Relaxed surfaces of YN (F-43m)

Miller indices refer to the conventional cell with roughly a = 5.3 Å. A slab's termination, or an adsorbate's site, needn't be the most stable one. Unless it was free, the lattice is the bulk crystal's, which may come from another functional.

A (110) slab (8 N and 8 Y atoms), relaxed in r2SCAN:
16
Lattice="3.7246 0 0 0 5.2674 0 0 0 28.3362" pbc="T T F"
Y 0 0.024 7.709
N 1.862 1.147 7.843
Y 1.862 2.637 9.506
N 0 3.965 9.481
Y 0 0.027 11.366
N 1.862 1.344 11.397
Y 1.862 2.669 13.243
N 0 3.988 13.225
Y 0 0.036 15.094
N 1.862 1.354 15.111
N 0 3.977 16.939
Y 1.862 2.661 16.97
Y 0 0.003 18.831
N 1.862 1.331 18.855
N 0 3.781 20.493
Y 1.862 2.658 20.627

A (331) slab (13 N and 13 Y atoms), relaxed in r2SCAN with the first 10 atoms held:
26
Lattice="3.7246 0 0 1.8623 8.1176 0 0 0 30.1033" pbc="T T F"
N 3.725 5.127 12.484
Y 1.862 3.845 12.786
N 0 0 13.692
Y 3.725 6.836 13.994
N 1.862 2.991 14.901
Y 3.725 1.709 15.203
N 3.725 5.981 16.109
Y 1.862 4.7 16.411
N 3.725 0.854 17.317
Y 3.725 7.69 17.62
N 1.865 0.995 7.937
Y 1.865 8.018 8.008
Y 1.864 2.959 9.102
N 3.726 4.175 9.065
N 1.864 7.231 10.073
Y 3.727 5.938 10.361
N 1.863 2.133 11.314
Y 3.725 0.859 11.537
N 1.863 3.806 18.524
Y 3.725 2.54 18.824
N 3.725 6.861 19.798
Y 1.863 5.517 20.027
N 3.726 1.583 20.989
Y 1.863 0.378 21.247
N 1.864 4.392 21.927
Y 3.726 3.386 22.401

A (111) slab (5 N and 5 Y atoms), relaxed in r2SCAN with the first 2 atoms held:
10
Lattice="3.7246 0 0 -1.8623 3.2256 0 0 0 28.2249" pbc="T T F"
N 0 2.15 13.732
Y 1.862 1.075 14.493
N 1.862 1.075 8.038
Y 0 0 8.401
N 0 0 10.753
Y 0 2.15 11.387
N 1.862 1.075 16.858
Y 0 0 17.535
N 0 0 19.917
Y 0 2.15 20.58
